Relaxed structures: P-4m2 InGaAs2(100) [zincblende (110)] on I4/mmm Ba2PbO4(001)

3 cells of InGaAs2(100) on 4 of Ba2PbO4(001), with [001] along [1-10]; the film is strained by +2.8% and −1.6% in the plane and −0.7% along its normal. The learned potential PET-MAD placed the film on the substrate, for up to three pairs of terminations. DFT then relaxed up to 6 Å on each side of the interface, with the rest of the substrate held and the rest of the film rigid, and the same atoms of each slab alone.

The interface (36 As, 24 Ba, 18 Ga, 18 In, 48 O and 12 Pb atoms), relaxed in r2SCAN+rVV10:
156
Lattice="4.3103 4.3103 0 -8.6206 8.6206 0 0 0 57.6" pbc="T T F"
O -0.006 4.314 7.209
O 4.304 4.314 7.209
O -4.316 8.624 7.209
O -0.006 8.624 7.209
Ba 2.155 2.153 7.427
Ba -2.156 6.464 7.427
Ba 2.155 6.463 7.427
Ba -2.156 10.774 7.427
Pb -0.002 0.002 9.336
O -0.011 2.157 9.326
Pb -4.312 4.312 9.336
O -2.158 4.306 9.328
Pb -0.002 4.312 9.336
O 2.152 4.306 9.328
O -4.321 6.467 9.326
O -0.011 6.467 9.326
O -6.468 8.616 9.328
Pb -4.312 8.623 9.336
O -2.158 8.616 9.328
O -4.321 10.777 9.326
Ba 2.148 2.151 11.259
Ba -2.162 6.462 11.259
Ba 2.148 6.462 11.259
Ba -2.162 10.772 11.259
O -0.002 0.007 11.493
O -4.312 4.317 11.493
O -0.002 4.317 11.493
O -4.312 8.628 11.493
O -2.155 2.155 13.792
O 2.155 2.155 13.792
O -6.466 6.465 13.792
O -2.155 6.465 13.792
Ba 0 0 14.036
Ba -4.31 4.31 14.036
Ba 0 4.31 14.036
Ba -4.31 8.621 14.036
Pb -2.155 2.155 15.953
O 0 2.155 15.953
Pb 2.155 2.155 15.953
O -2.155 4.31 15.953
O 2.155 4.31 15.953
Pb -6.466 6.465 15.953
O -4.31 6.465 15.953
Pb -2.155 6.465 15.953
O 0 6.466 15.953
O -6.466 8.621 15.953
O -2.155 8.621 15.953
O -4.31 10.776 15.953
Ba 0 0 17.87
Ba -4.31 4.31 17.87
Ba 0 4.31 17.87
Ba -4.31 8.621 17.87
O -2.155 2.155 18.114
O 2.155 2.155 18.114
O -6.466 6.465 18.114
O -2.155 6.465 18.114
O 3.974 4.19 20.364
O -0.111 8.481 20.374
O 0.109 4.502 20.525
O -4.189 8.864 20.457
Ba -6.382 10.738 20.645
Ba -2.154 10.666 20.647
Ba 2.132 6.429 20.669
Ba -2.105 6.516 20.714
O -6.592 8.426 22.357
O 0.237 2.137 22.481
O -2.166 4.169 22.522
Pb -4.281 4.314 22.52
Pb 4.254 4.333 22.475
O -4.164 6.401 22.604
Pb 0.024 4.325 22.662
Pb -4.352 8.679 22.669
O -2.054 8.675 22.774
O -0.102 6.519 22.921
O 2.191 4.667 22.962
O -4.532 10.945 23.056
Ba -6.35 6.458 24.517
Ba 1.94 2.214 24.712
Ba -2.296 2.434 24.687
O -0.201 4.022 24.705
Ba -2.168 6.537 24.739
O -3.981 4.715 25.271
O -7.335 8.585 25.575
O -3.259 8.718 25.959
In -4.474 4.587 27.313
As -0.077 6.308 27.49
In -7.635 7.855 27.459
As -2.75 9.482 27.479
As 2.722 3.562 27.589
In 2.336 5.973 28.27
As -3.413 5.947 29.382
Ga -3.805 8.395 29.473
As -6.252 8.8 29.495
Ga -0.998 5.592 29.619
Ga 1.956 2.593 29.664
As -0.474 3.151 29.683
In -4.537 4.856 31.531
In -7.384 7.651 31.578
As -2.849 9.349 31.575
In -1.708 1.904 31.674
As 2.935 3.62 31.671
As 0.009 6.545 31.654
Ga 1.911 2.639 33.661
As -0.522 3.08 33.661
Ga -0.962 5.513 33.661
As -3.395 5.953 33.661
Ga -3.836 8.386 33.661
As -6.269 8.827 33.661
In -1.671 1.913 35.711
As 2.907 3.618 35.711
In -4.545 4.787 35.711
As 0.034 6.491 35.711
In -7.418 7.66 35.711
As -2.84 9.365 35.711
Ga 1.911 2.639 37.76
As -0.522 3.08 37.761
Ga -0.962 5.513 37.76
As -3.395 5.953 37.761
Ga -3.836 8.386 37.76
As -6.269 8.827 37.761
In -1.671 1.913 39.81
As 2.907 3.618 39.81
In -4.545 4.787 39.81
As 0.034 6.491 39.81
In -7.418 7.66 39.81
As -2.84 9.365 39.81
Ga 1.911 2.639 41.86
As -0.522 3.08 41.86
Ga -0.962 5.513 41.86
As -3.395 5.953 41.86
Ga -3.836 8.386 41.86
As -6.269 8.827 41.86
In -1.671 1.913 43.91
As 2.907 3.618 43.91
In -4.545 4.787 43.91
As 0.034 6.491 43.91
In -7.418 7.66 43.91
As -2.84 9.365 43.91
Ga 1.907 2.612 45.93
Ga -0.966 5.486 45.93
Ga -3.84 8.359 45.93
As -0.536 3.042 45.994
As -3.409 5.916 45.994
As -6.283 8.789 45.994
As 2.925 3.625 47.958
As 0.052 6.499 47.958
As -2.822 9.372 47.958
In -1.647 1.925 48.148
In -4.52 4.799 48.148
In -7.394 7.672 48.148
Ga 1.644 2.346 49.581
Ga -1.23 5.22 49.581
Ga -4.103 8.093 49.581
As -0.587 2.987 50.348
As -3.461 5.861 50.348
As -6.334 8.735 50.348

The strained slab of P-4m2 InGaAs2(100) [zincblende (110)] alone (36 As, 18 Ga and 18 In atoms), relaxed in r2SCAN+rVV10:
72
Lattice="4.3103 4.3103 0 -8.6206 8.6206 0 0 0 38.4" pbc="T T F"
As 2.75 3.462 7.691
As -0.122 6.335 7.691
As -2.995 9.208 7.691
In 2.331 5.918 8.34
In -0.542 8.79 8.341
In -3.417 11.664 8.343
Ga 1.922 2.626 9.862
As -0.517 3.062 9.909
Ga -0.952 5.499 9.862
As -3.39 5.935 9.91
Ga -3.825 8.373 9.862
As -6.264 8.809 9.911
In -1.687 1.901 11.99
As 2.881 3.595 11.964
In -4.561 4.775 11.99
As 0.007 6.468 11.964
In -7.434 7.648 11.991
As -2.866 9.342 11.965
Ga 1.906 2.628 14.022
As -0.527 3.069 14.022
Ga -0.967 5.502 14.022
As -3.4 5.942 14.022
Ga -3.841 8.376 14.022
As -6.274 8.816 14.022
In -1.676 1.902 16.072
As 2.902 3.607 16.072
In -4.55 4.776 16.072
As 0.029 6.481 16.072
In -7.423 7.649 16.072
As -2.845 9.354 16.072
Ga 1.906 2.628 18.122
As -0.527 3.069 18.122
Ga -0.967 5.502 18.122
As -3.4 5.942 18.122
Ga -3.841 8.376 18.122
As -6.274 8.816 18.122
In -1.676 1.902 20.172
As 2.902 3.607 20.172
In -4.55 4.776 20.172
As 0.029 6.481 20.172
In -7.423 7.649 20.172
As -2.845 9.354 20.172
Ga 1.906 2.628 22.222
As -0.527 3.069 22.222
Ga -0.967 5.502 22.222
As -3.4 5.942 22.222
Ga -3.841 8.376 22.222
As -6.274 8.816 22.222
In -1.676 1.902 24.271
As 2.902 3.607 24.271
In -4.55 4.776 24.271
As 0.029 6.481 24.271
In -7.423 7.649 24.271
As -2.845 9.354 24.271
Ga 1.902 2.602 26.291
Ga -0.971 5.475 26.291
Ga -3.845 8.349 26.291
As -0.541 3.031 26.355
As -3.414 5.905 26.355
As -6.288 8.779 26.355
As 2.92 3.614 28.319
As 0.047 6.488 28.319
As -2.827 9.362 28.319
In -1.652 1.914 28.51
In -4.525 4.788 28.51
In -7.399 7.661 28.51
Ga 1.639 2.335 29.942
Ga -1.235 5.209 29.942
Ga -4.108 8.082 29.942
As -0.592 2.977 30.709
As -3.465 5.85 30.709
As -6.339 8.724 30.709

The interface (36 As, 24 Ba, 18 Ga, 18 In, 48 O and 12 Pb atoms), relaxed in r2SCAN+rVV10:
156
Lattice="4.3103 4.3103 0 -8.6206 8.6206 0 0 0 57.6" pbc="T T F"
O -0.006 4.314 7.214
O 4.304 4.314 7.214
O -4.316 8.624 7.214
O -0.006 8.624 7.214
Ba 2.155 2.153 7.431
Ba -2.156 6.464 7.431
Ba 2.155 6.463 7.431
Ba -2.156 10.774 7.431
Pb -0.002 0.002 9.341
O -0.011 2.157 9.331
Pb -4.312 4.312 9.341
O -2.158 4.306 9.333
Pb -0.002 4.312 9.341
O 2.152 4.306 9.333
O -4.321 6.467 9.331
O -0.011 6.467 9.331
O -6.468 8.616 9.333
Pb -4.312 8.623 9.341
O -2.158 8.616 9.333
O -4.321 10.777 9.331
Ba 2.148 2.151 11.264
Ba -2.162 6.462 11.264
Ba 2.148 6.462 11.264
Ba -2.162 10.772 11.264
O -0.002 0.007 11.498
O -4.312 4.317 11.498
O -0.002 4.317 11.498
O -4.312 8.628 11.498
O -2.155 2.155 13.797
O 2.155 2.155 13.797
O -6.466 6.465 13.797
O -2.155 6.465 13.797
Ba 0 0 14.041
Ba -4.31 4.31 14.041
Ba 0 4.31 14.041
Ba -4.31 8.621 14.041
Pb -2.155 2.155 15.958
O 0 2.155 15.958
Pb 2.155 2.155 15.958
O -2.155 4.31 15.958
O 2.155 4.31 15.958
Pb -6.466 6.465 15.958
O -4.31 6.465 15.958
Pb -2.155 6.465 15.958
O 0 6.466 15.958
O -6.466 8.621 15.958
O -2.155 8.621 15.958
O -4.31 10.776 15.958
Ba 0 0 17.875
Ba -4.31 4.31 17.875
Ba 0 4.31 17.875
Ba -4.31 8.621 17.875
O -2.155 2.155 18.119
O 2.155 2.155 18.119
O -6.466 6.465 18.119
O -2.155 6.465 18.119
O 0.298 4.281 20.426
O -0.291 8.668 20.375
O -4.261 8.913 20.417
O -4.468 12.702 20.438
Ba -2.152 10.742 20.65
Ba 2.123 2.181 20.661
Ba 2.147 6.336 20.676
Ba -2.13 6.566 20.68
O -2.167 4.263 22.151
Pb -4.286 4.354 22.529
O -0.015 2.12 22.632
Pb -0.043 4.296 22.59
O -4.239 6.509 22.564
O -0.035 6.486 22.597
Pb -4.311 8.699 22.571
Pb -4.365 12.85 22.602
O -6.491 8.577 22.741
O -2.128 8.665 22.761
O 2.095 4.357 22.955
O -4.375 10.769 23.31
Ba -2.328 2.384 24.54
Ba -6.236 6.406 24.6
Ba -2.078 6.434 24.615
Ba 1.885 2.071 24.655
O -0.465 4.245 24.671
O -4.003 4.433 24.671
O -7.041 8.512 26.02
O -3.139 8.64 26.002
As 2.741 3.802 27.42
As -0.047 6.553 27.466
Ga -7.737 7.855 27.513
As -2.89 9.484 27.51
Ga -0.62 8.787 28.145
Ga 2.154 5.954 28.271
In 1.798 2.586 29.568
In -1.132 5.488 29.646
In -4.088 8.368 29.612
As -6.683 8.587 29.656
As -0.82 2.898 29.817
As -3.728 5.779 29.784
As 2.851 3.742 31.714
As -0.01 6.636 31.738
Ga -7.638 7.654 31.744
As -2.906 9.515 31.698
Ga 2.42 6.176 31.803
Ga -0.47 9.065 31.79
In 1.711 2.611 33.797
As -0.895 2.879 33.797
In -1.163 5.485 33.797
As -3.768 5.753 33.797
In -4.036 8.358 33.797
As -6.642 8.626 33.797
Ga -1.891 1.9 35.847
As 2.86 3.778 35.847
Ga -4.764 4.774 35.847
As -0.013 6.651 35.847
Ga -7.638 7.647 35.847
As -2.887 9.525 35.847
In 1.711 2.611 37.897
As -0.895 2.879 37.897
In -1.163 5.485 37.897
As -3.768 5.753 37.897
In -4.036 8.358 37.897
As -6.642 8.626 37.897
Ga -1.891 1.9 39.947
As 2.86 3.778 39.947
Ga -4.764 4.774 39.947
As -0.013 6.651 39.947
Ga -7.638 7.647 39.947
As -2.887 9.525 39.947
In 1.711 2.611 41.997
As -0.895 2.879 41.997
In -1.163 5.485 41.997
As -3.768 5.753 41.997
In -4.036 8.358 41.997
As -6.642 8.626 41.997
Ga -1.891 1.9 44.047
As 2.86 3.778 44.047
Ga -4.764 4.774 44.047
As -0.013 6.651 44.047
Ga -7.638 7.647 44.047
As -2.887 9.525 44.047
In 1.7 2.61 46.078
As -0.916 2.867 46.104
In -1.173 5.484 46.078
As -3.79 5.741 46.104
In -4.047 8.357 46.078
As -6.663 8.614 46.104
Ga -1.875 1.898 48.206
As 2.871 3.771 48.158
Ga -4.748 4.772 48.206
As -0.003 6.645 48.158
Ga -7.622 7.646 48.206
As -2.876 9.518 48.158
In 1.408 2.316 49.727
In -1.465 5.189 49.727
In -4.339 8.063 49.727
As -1.045 2.734 50.378
As -3.919 5.607 50.378
As -6.792 8.481 50.378

The strained slab of P-4m2 InGaAs2(100) [zincblende (110)] alone (36 As, 18 Ga and 18 In atoms), relaxed in r2SCAN+rVV10:
72
Lattice="4.3103 4.3103 0 -8.6206 8.6206 0 0 0 38.4" pbc="T T F"
As 2.758 3.689 7.695
As -0.115 6.563 7.695
As -2.988 9.436 7.695
Ga 2.109 5.912 8.478
Ga -0.765 8.786 8.479
Ga -3.639 11.66 8.479
In 1.698 2.628 9.893
In -1.175 5.502 9.893
In -4.049 8.375 9.893
As -0.907 2.897 10.085
As -3.78 5.77 10.085
As -6.654 8.644 10.085
As 2.815 3.748 12.039
As -0.059 6.622 12.039
As -2.932 9.495 12.039
Ga 2.383 6.19 12.113
Ga -0.491 9.063 12.113
Ga -3.365 11.937 12.113
In 1.677 2.613 14.128
As -0.928 2.881 14.128
In -1.196 5.486 14.128
As -3.801 5.754 14.128
In -4.07 8.36 14.128
As -6.675 8.628 14.128
As 2.827 3.779 16.178
Ga 2.386 6.212 16.178
As -0.047 6.653 16.178
Ga -0.487 9.086 16.178
As -2.92 9.526 16.178
Ga -3.361 11.959 16.178
In 1.677 2.613 18.227
As -0.928 2.881 18.227
In -1.196 5.486 18.227
As -3.801 5.754 18.227
In -4.07 8.36 18.227
As -6.675 8.628 18.227
As 2.827 3.779 20.277
Ga 2.386 6.212 20.277
As -0.047 6.653 20.277
Ga -0.487 9.086 20.277
As -2.92 9.526 20.277
Ga -3.361 11.959 20.277
In 1.677 2.613 22.327
As -0.928 2.881 22.327
In -1.196 5.486 22.327
As -3.801 5.754 22.327
In -4.07 8.36 22.327
As -6.675 8.628 22.327
As 2.827 3.779 24.377
Ga 2.386 6.212 24.377
As -0.047 6.653 24.377
Ga -0.487 9.086 24.377
As -2.92 9.526 24.377
Ga -3.361 11.959 24.377
In 1.667 2.612 26.409
As -0.95 2.869 26.434
In -1.207 5.486 26.409
As -3.823 5.742 26.434
In -4.08 8.359 26.409
As -6.697 8.616 26.434
As 2.837 3.773 28.489
Ga 2.402 6.21 28.537
As -0.036 6.646 28.489
Ga -0.471 9.084 28.537
As -2.91 9.52 28.489
Ga -3.345 11.957 28.537
In 1.375 2.317 30.057
In -1.498 5.191 30.057
In -4.372 8.064 30.057
As -1.078 2.735 30.708
As -3.952 5.609 30.708
As -6.825 8.482 30.708
